Relaxed structures from a DFT study of the fcc Cu(111) / Pnma Ru2Si(010) junction

They can include metastable forms and reference structures, such as a clean host or a free molecule. Learned potentials proposed many of the starting structures, and made any amorphous part.

The stack (99 Cu, 60 Ru and 30 Si atoms), relaxed in r2SCAN under constraints:
189
Lattice="8.9168 0 0 0.044 12.7534 0 0 0 32" pbc="T T F"
Cu 3.777 1.258 6.5
Cu 8.235 1.258 6.5
Cu 1.552 2.534 6.5
Cu 6.011 2.534 6.5
Cu 3.786 3.809 6.5
Cu 8.244 3.809 6.5
Cu 1.561 5.084 6.5
Cu 6.019 5.084 6.5
Cu 3.795 6.36 6.5
Cu 8.253 6.36 6.5
Cu 1.57 7.635 6.5
Cu 6.028 7.635 6.5
Cu 3.803 8.91 6.5
Cu 8.262 8.91 6.5
Cu 1.579 10.186 6.5
Cu 6.037 10.186 6.5
Cu 3.812 11.461 6.5
Cu 8.271 11.461 6.5
Cu 1.587 12.736 6.5
Cu 6.046 12.736 6.5
Cu 0.793 1.262 8.544
Cu 5.252 1.262 8.544
Cu 3.027 2.537 8.544
Cu 7.485 2.537 8.544
Cu 0.802 3.812 8.544
Cu 5.26 3.812 8.544
Cu 3.036 5.088 8.544
Cu 7.494 5.088 8.544
Cu 0.811 6.363 8.544
Cu 5.269 6.363 8.544
Cu 3.044 7.639 8.544
Cu 7.503 7.639 8.544
Cu 0.82 8.914 8.544
Cu 5.278 8.914 8.544
Cu 3.053 10.189 8.544
Cu 7.512 10.189 8.544
Cu 0.828 11.465 8.544
Cu 5.287 11.465 8.544
Cu 3.062 12.74 8.544
Cu 7.52 12.74 8.544
Cu 2.292 1.246 10.591
Cu 6.747 1.271 10.58
Cu 0.055 2.516 10.576
Cu 4.513 2.539 10.592
Cu 2.284 3.803 10.568
Cu 6.743 3.808 10.567
Cu 0.049 5.083 10.562
Cu 4.508 5.093 10.57
Cu 2.288 6.358 10.578
Cu 6.729 6.365 10.574
Cu 0.061 7.618 10.581
Cu 4.515 7.651 10.574
Cu 2.28 8.907 10.596
Cu 6.756 8.908 10.571
Cu 0.073 10.187 10.6
Cu 4.528 10.194 10.585
Cu 2.311 11.451 10.611
Cu 6.771 11.459 10.58
Cu 0.091 12.729 10.603
Cu 4.549 12.737 10.591
Cu 6.032 0.021 12.595
Cu 1.545 2.526 12.601
Cu 6.032 2.567 12.649
Cu 3.742 3.849 12.62
Cu 8.236 3.778 12.586
Cu 5.985 5.049 12.599
Cu 1.503 5.076 12.595
Cu 8.153 6.309 12.619
Cu 3.773 6.389 12.609
Cu 1.516 7.591 12.648
Cu 5.97 7.654 12.627
Cu 3.741 8.936 12.628
Cu 8.238 8.86 12.609
Cu 6.015 10.169 12.606
Cu 3.8 1.292 12.657
Cu 8.218 1.27 12.665
Cu 1.539 10.174 12.677
Cu 3.815 11.48 12.665
Cu 8.232 11.46 12.667
Cu 1.59 12.735 12.665
Cu 0.75 3.76 14.627
Cu 2.913 5.232 14.634
Cu 0.564 6.243 14.635
Cu 5.316 6.257 14.615
Cu 7.497 10.033 14.636
Cu 5.469 11.508 14.598
Cu 3.105 0.074 14.719
Cu 0.785 1.311 14.654
Cu 5.4 1.298 14.65
Cu 2.966 2.616 14.676
Cu 5.095 3.759 14.687
Cu 7.38 4.698 14.674
Cu 3.005 7.647 14.673
Cu 7.4 7.575 14.668
Cu 0.804 8.832 14.69
Cu 5.139 8.923 14.707
Cu 3.014 10.28 14.728
Cu 0.774 11.481 14.692
Cu 7.564 0.062 14.767
Ru 7.627 2.425 16.595
Si 6.213 0.423 16.826
Ru 4.122 1.682 16.815
Ru 1.483 2.562 16.841
Si 0.313 4.668 16.801
Ru 7.192 6.067 16.796
Ru 1.709 6.689 16.812
Ru 4.434 6.847 16.846
Si 8.733 8.237 16.835
Si 3.301 8.895 16.81
Ru 4.577 10.937 16.825
Ru 0.397 0.145 16.872
Si 5.852 4.02 16.886
Ru 3.471 4.306 16.853
Ru 6.416 8.696 16.869
Ru 1.273 10.224 16.862
Ru 7.443 11.12 16.87
Si 2.736 12.444 16.981
Ru 7.557 0.381 18.836
Si 0.079 2.276 18.785
Ru 5.891 2.518 18.837
Ru 7.806 4.345 18.81
Ru 1.637 4.597 18.814
Ru 5.231 5.235 18.836
Ru 4.623 8.859 18.83
Ru 8.234 9.467 18.843
Si 6.086 10.751 18.822
Ru 4.823 0.087 18.885
Ru 2.21 0.971 18.892
Si 3.512 2.985 18.885
Si 3.104 6.483 18.862
Ru 8.89 6.776 18.884
Si 6.511 7.266 18.864
Ru 1.888 8.585 18.907
Si 0.566 11.506 18.884
Ru 2.944 11.013 18.965
Ru 0.447 0.187 20.902
Si 6.175 0.464 20.885
Ru 4.097 1.773 20.903
Ru 7.7 2.366 20.879
Ru 1.484 2.639 20.889
Si 5.802 3.921 20.863
Ru 3.439 4.441 20.883
Si 0.239 4.71 20.854
Ru 7.071 5.997 20.891
Ru 1.771 6.594 20.909
Ru 4.487 6.888 20.889
Si 8.803 8.177 20.879
Ru 6.434 8.683 20.89
Si 3.235 8.971 20.884
Ru 1.125 10.261 20.92
Ru 4.778 10.854 20.909
Ru 7.471 11.138 20.871
Si 2.882 12.446 20.905
Ru 4.836 0.097 22.916
Ru 7.54 0.372 22.916
Ru 2.261 0.94 22.916
Si 0.172 2.258 22.916
Ru 5.887 2.541 22.916
Si 3.498 3.046 22.916
Ru 7.823 4.348 22.916
Ru 1.61 4.623 22.916
Ru 5.248 5.191 22.916
Si 3.159 6.51 22.916
Ru 8.874 6.792 22.916
Si 6.485 7.297 22.916
Ru 1.893 8.6 22.916
Ru 4.597 8.874 22.916
Ru 8.235 9.442 22.916
Si 6.146 10.761 22.916
Ru 2.944 11.043 22.916
Si 0.555 11.548 22.916
Ru 0.455 0.191 24.945
Si 6.17 0.474 24.945
Ru 4.081 1.792 24.945
Ru 7.719 2.36 24.945
Ru 1.506 2.635 24.945
Si 5.83 3.937 24.945
Ru 3.442 4.442 24.945
Si 0.24 4.725 24.945
Ru 7.068 6.043 24.945
Ru 1.789 6.611 24.945
Ru 4.493 6.886 24.945
Si 8.817 8.189 24.945
Ru 6.429 8.694 24.945
Si 3.227 8.976 24.945
Ru 1.138 10.294 24.945
Ru 4.776 10.862 24.945
Ru 7.48 11.137 24.945
Si 2.888 12.44 24.945

The stack (97 Cu, 60 Ru and 30 Si atoms), relaxed in r2SCAN under constraints:
187
Lattice="8.9168 0 0 0.044 12.7534 0 0 0 32" pbc="T T F"
Cu 3.777 1.258 6.5
Cu 8.235 1.258 6.5
Cu 1.552 2.534 6.5
Cu 6.011 2.534 6.5
Cu 3.786 3.809 6.5
Cu 8.244 3.809 6.5
Cu 1.561 5.084 6.5
Cu 6.019 5.084 6.5
Cu 3.795 6.36 6.5
Cu 8.253 6.36 6.5
Cu 1.57 7.635 6.5
Cu 6.028 7.635 6.5
Cu 3.803 8.91 6.5
Cu 8.262 8.91 6.5
Cu 1.579 10.186 6.5
Cu 6.037 10.186 6.5
Cu 3.812 11.461 6.5
Cu 8.271 11.461 6.5
Cu 1.587 12.736 6.5
Cu 6.046 12.736 6.5
Cu 0.793 1.262 8.544
Cu 5.252 1.262 8.544
Cu 3.027 2.537 8.544
Cu 7.485 2.537 8.544
Cu 0.802 3.812 8.544
Cu 5.26 3.812 8.544
Cu 3.036 5.088 8.544
Cu 7.494 5.088 8.544
Cu 0.811 6.363 8.544
Cu 5.269 6.363 8.544
Cu 3.044 7.639 8.544
Cu 7.503 7.639 8.544
Cu 0.82 8.914 8.544
Cu 5.278 8.914 8.544
Cu 3.053 10.189 8.544
Cu 7.512 10.189 8.544
Cu 0.828 11.465 8.544
Cu 5.287 11.465 8.544
Cu 3.062 12.74 8.544
Cu 7.52 12.74 8.544
Cu 4.554 10.226 10.539
Cu 4.473 0.007 10.57
Cu 2.252 1.264 10.576
Cu 6.723 1.262 10.555
Cu 0.016 2.518 10.573
Cu 4.497 2.538 10.571
Cu 2.268 3.794 10.578
Cu 6.716 3.835 10.587
Cu 0.061 5.06 10.597
Cu 4.493 5.096 10.602
Cu 2.298 6.362 10.582
Cu 6.756 6.363 10.642
Cu 0.066 7.605 10.608
Cu 4.555 7.646 10.584
Cu 2.309 8.901 10.559
Cu 6.78 8.922 10.596
Cu 0.082 10.169 10.613
Cu 2.312 11.448 10.567
Cu 6.8 11.488 10.579
Cu 0.091 12.711 10.584
Cu 3.861 9.035 12.53
Cu 5.87 0.027 12.586
Cu 8.157 1.139 12.598
Cu 3.684 1.317 12.649
Cu 1.406 2.507 12.622
Cu 5.991 2.512 12.59
Cu 3.743 3.754 12.616
Cu 8.134 3.752 12.629
Cu 1.616 5.08 12.611
Cu 1.592 7.678 12.63
Cu 1.611 10.173 12.622
Cu 6.013 10.287 12.572
Cu 3.767 11.522 12.64
Cu 1.587 12.698 12.597
Cu 5.885 5.109 12.692
Cu 8.285 6.233 12.703
Cu 3.787 6.479 12.654
Cu 6.078 7.725 12.699
Cu 8.292 8.858 12.672
Cu 8.29 11.389 12.749
Cu 0.667 0.899 14.605
Cu 0.651 4.023 14.593
Cu 3.471 5.046 14.606
Cu 3.271 8.119 14.587
Cu 7.122 9.82 14.614
Cu 7.096 12.515 14.606
Cu 4.336 0.208 14.694
Cu 7.51 2.239 14.676
Cu 2.604 2.484 14.717
Cu 5.036 2.923 14.733
Cu 7.095 4.761 14.739
Cu 1.358 6.393 14.706
Cu 5.315 6.641 14.73
Cu 7.773 7.358 14.742
Cu 0.864 9.067 14.701
Cu 4.629 10.327 14.678
Cu 2.225 11.416 14.691
Ru 2.248 0.451 16.63
Ru 5.748 1.15 16.648
Ru 5.462 8.733 16.59
Ru 2.678 9.625 16.625
Si 0.649 10.973 16.644
Ru 8.358 0.27 16.742
Ru 0.494 2.656 16.69
Ru 2.364 4.466 16.746
Ru 5.156 4.677 16.671
Ru 8.687 5.424 16.68
Ru 3.472 6.866 16.718
Ru 6.469 11.204 16.682
Si 4.115 11.616 16.71
Si 3.685 2.43 16.798
Si 7.081 3.207 16.774
Si 6.616 6.656 16.757
Si 1.164 7.451 16.794
Ru 8.206 8.961 16.751
Ru 3.985 0.322 18.723
Si 0.838 0.592 18.714
Ru 7.636 1.92 18.728
Ru 2.288 2.497 18.727
Si 0.394 4.099 18.699
Si 3.787 4.846 18.718
Ru 1.672 6.145 18.736
Ru 5.258 6.77 18.709
Si 3.37 8.349 18.676
Si 6.748 9.113 18.71
Ru 4.657 10.359 18.663
Ru 8.255 11.011 18.695
Ru 2.082 11.267 18.725
Si 6.401 12.632 18.713
Ru 5.048 2.769 18.773
Ru 6.947 4.606 18.757
Ru 8.009 7.03 18.779
Ru 1.019 8.851 18.796
Si 0.738 10.907 20.739
Ru 6.455 11.181 20.741
Si 4.094 11.67 20.723
Ru 8.359 0.232 20.756
Ru 2.167 0.494 20.762
Ru 5.775 1.093 20.771
Si 3.679 2.394 20.754
Ru 0.487 2.678 20.764
Si 7.024 3.188 20.755
Ru 2.423 4.481 20.764
Ru 5.131 4.767 20.766
Ru 8.754 5.332 20.769
Si 6.661 6.657 20.756
Ru 3.46 6.94 20.758
Si 1.078 7.425 20.764
Ru 5.403 8.734 20.76
Ru 8.113 9.02 20.773
Ru 2.834 9.605 20.761
Ru 3.966 0.323 22.783
Si 0.764 0.605 22.783
Ru 7.592 1.923 22.783
Ru 2.313 2.491 22.783
Ru 5.017 2.766 22.783
Si 0.425 4.069 22.783
Ru 6.953 4.574 22.783
Si 3.751 4.856 22.783
Ru 1.662 6.175 22.783
Ru 5.3 6.743 22.783
Ru 8.004 7.017 22.783
Si 3.411 8.32 22.783
Ru 1.023 8.825 22.783
Si 6.738 9.107 22.783
Ru 4.649 10.426 22.783
Ru 8.287 10.994 22.783
Ru 2.074 11.268 22.783
Si 6.398 12.571 22.783
Ru 8.347 0.229 24.812
Ru 2.134 0.503 24.812
Ru 5.771 1.071 24.812
Si 3.683 2.39 24.812
Ru 0.481 2.672 24.812
Si 7.009 3.177 24.812
Ru 2.417 4.48 24.812
Ru 5.121 4.754 24.812
Ru 8.758 5.322 24.812
Si 6.67 6.641 24.812
Ru 3.468 6.923 24.812
Si 1.079 7.428 24.812
Ru 5.404 8.731 24.812
Ru 8.108 9.005 24.812
Ru 2.829 9.573 24.812
Si 0.74 10.892 24.812
Ru 6.455 11.174 24.812
Si 4.066 11.679 24.812

One of the parted halves (100 Cu atoms), relaxed in r2SCAN with the first 40 atoms held:
100
Lattice="8.9168 0 0 0.044 12.7534 0 0 0 32" pbc="T T F"
Cu 3.777 1.258 6.5
Cu 8.235 1.258 6.5
Cu 1.552 2.534 6.5
Cu 6.011 2.534 6.5
Cu 3.786 3.809 6.5
Cu 8.244 3.809 6.5
Cu 1.561 5.084 6.5
Cu 6.019 5.084 6.5
Cu 3.795 6.36 6.5
Cu 8.253 6.36 6.5
Cu 1.57 7.635 6.5
Cu 6.028 7.635 6.5
Cu 3.803 8.91 6.5
Cu 8.262 8.91 6.5
Cu 1.579 10.186 6.5
Cu 6.037 10.186 6.5
Cu 3.812 11.461 6.5
Cu 8.271 11.461 6.5
Cu 1.587 12.736 6.5
Cu 6.046 12.736 6.5
Cu 0.793 1.262 8.544
Cu 5.252 1.262 8.544
Cu 3.027 2.537 8.544
Cu 7.485 2.537 8.544
Cu 0.802 3.812 8.544
Cu 5.26 3.812 8.544
Cu 3.036 5.088 8.544
Cu 7.494 5.088 8.544
Cu 0.811 6.363 8.544
Cu 5.269 6.363 8.544
Cu 3.044 7.639 8.544
Cu 7.503 7.639 8.544
Cu 0.82 8.914 8.544
Cu 5.278 8.914 8.544
Cu 3.053 10.189 8.544
Cu 7.512 10.189 8.544
Cu 0.828 11.465 8.544
Cu 5.287 11.465 8.544
Cu 3.062 12.74 8.544
Cu 7.52 12.74 8.544
Cu 2.27 1.266 10.582
Cu 6.728 1.266 10.582
Cu 0.045 2.541 10.582
Cu 4.503 2.542 10.582
Cu 2.278 3.817 10.582
Cu 6.737 3.817 10.582
Cu 0.053 5.092 10.582
Cu 4.512 5.092 10.582
Cu 2.287 6.368 10.582
Cu 6.745 6.368 10.582
Cu 0.062 7.643 10.582
Cu 4.52 7.643 10.582
Cu 2.296 8.918 10.582
Cu 6.754 8.918 10.582
Cu 0.071 10.194 10.582
Cu 4.53 10.194 10.582
Cu 2.305 11.469 10.582
Cu 6.763 11.469 10.582
Cu 0.08 12.744 10.582
Cu 4.539 12.744 10.582
Cu 3.747 1.27 12.621
Cu 8.205 1.27 12.621
Cu 1.522 2.545 12.621
Cu 5.98 2.546 12.621
Cu 3.755 3.821 12.621
Cu 8.214 3.821 12.621
Cu 1.53 5.096 12.62
Cu 5.989 5.096 12.621
Cu 3.764 6.371 12.621
Cu 8.222 6.372 12.621
Cu 1.539 7.647 12.621
Cu 5.997 7.647 12.621
Cu 3.772 8.922 12.621
Cu 8.231 8.922 12.621
Cu 1.548 10.198 12.62
Cu 6.006 10.198 12.621
Cu 3.782 11.473 12.621
Cu 8.24 11.473 12.62
Cu 1.557 12.748 12.621
Cu 6.016 12.748 12.621
Cu 2.985 0.002 14.638
Cu 7.444 0.002 14.638
Cu 0.761 1.278 14.639
Cu 5.219 1.278 14.638
Cu 2.994 2.553 14.638
Cu 7.453 2.553 14.638
Cu 0.769 3.828 14.638
Cu 5.228 3.828 14.638
Cu 3.003 5.103 14.639
Cu 7.461 5.104 14.638
Cu 0.778 6.379 14.638
Cu 5.237 6.379 14.638
Cu 3.012 7.654 14.638
Cu 7.47 7.655 14.639
Cu 0.787 8.93 14.638
Cu 5.245 8.93 14.638
Cu 3.02 10.205 14.638
Cu 7.479 10.205 14.638
Cu 0.796 11.48 14.638
Cu 5.254 11.481 14.639

One of the parted halves (60 Ru and 30 Si atoms), relaxed in r2SCAN with the first 36 atoms held:
90
Lattice="8.9168 0 0 0.044 12.7534 0 0 0 32" pbc="T T F"
Si 1.113 0.245 22.98
Ru 7.941 1.564 22.98
Ru 2.663 2.132 22.98
Ru 5.366 2.406 22.98
Si 0.774 3.709 22.98
Ru 7.302 4.214 22.98
Si 4.1 4.496 22.98
Ru 2.012 5.815 22.98
Ru 5.649 6.383 22.98
Ru 8.353 6.657 22.98
Si 3.761 7.96 22.98
Ru 1.372 8.465 22.98
Si 7.087 8.747 22.98
Ru 4.999 10.066 22.98
Ru 8.636 10.634 22.98
Ru 2.423 10.908 22.98
Si 6.748 12.211 22.98
Ru 4.359 12.716 22.98
Ru 2.483 0.143 25.009
Ru 6.121 0.711 25.009
Si 4.032 2.03 25.009
Ru 0.83 2.312 25.009
Si 7.359 2.817 25.009
Ru 2.767 4.12 25.009
Ru 5.47 4.394 25.009
Ru 0.191 4.963 25.009
Si 7.019 6.281 25.009
Ru 3.817 6.563 25.009
Si 1.429 7.068 25.009
Ru 5.753 8.371 25.009
Ru 8.457 8.646 25.009
Ru 3.178 9.214 25.009
Si 1.089 10.532 25.009
Ru 6.804 10.815 25.009
Si 4.416 11.32 25.009
Ru 8.74 12.622 25.009
Ru 2.575 0.031 16.89
Ru 5.977 0.754 16.894
Si 3.944 2.111 16.874
Si 7.466 2.766 16.882
Ru 5.562 4.282 16.891
Ru 0.047 5.005 16.894
Si 6.932 6.362 16.874
Si 1.536 7.017 16.881
Ru 8.55 8.534 16.89
Ru 3.034 9.257 16.894
Si 1.001 10.614 16.873
Si 4.523 11.268 16.881
Ru 0.888 2.338 16.982
Ru 2.775 4.186 16.989
Ru 3.875 6.589 16.982
Ru 5.762 8.437 16.989
Ru 6.862 10.84 16.982
Ru 8.749 12.688 16.989
Si 1.183 0.232 18.911
Ru 7.954 1.549 18.909
Ru 2.646 2.141 18.908
Si 0.739 3.764 18.911
Si 4.17 4.484 18.911
Ru 2.024 5.8 18.909
Ru 5.633 6.392 18.908
Si 3.726 8.015 18.911
Si 7.156 8.735 18.911
Ru 5.011 10.051 18.908
Ru 8.621 10.643 18.908
Si 6.713 12.266 18.911
Ru 5.373 2.392 18.956
Ru 7.286 4.213 18.958
Ru 8.36 6.644 18.956
Ru 1.356 8.465 18.958
Ru 2.43 10.894 18.956
Ru 4.343 12.716 18.958
Ru 0.832 2.32 20.943
Ru 2.772 4.124 20.944
Ru 3.819 6.571 20.943
Ru 5.759 8.375 20.944
Ru 6.806 10.822 20.943
Ru 8.746 12.626 20.944
Ru 2.498 0.151 20.965
Ru 6.123 0.735 20.964
Si 4.032 2.043 20.952
Si 7.373 2.824 20.954
Ru 5.485 4.402 20.965
Ru 0.193 4.986 20.964
Si 7.019 6.294 20.952
Si 1.443 7.076 20.954
Ru 8.472 8.653 20.965
Ru 3.18 9.237 20.965
Si 1.089 10.545 20.952
Si 4.43 11.326 20.954
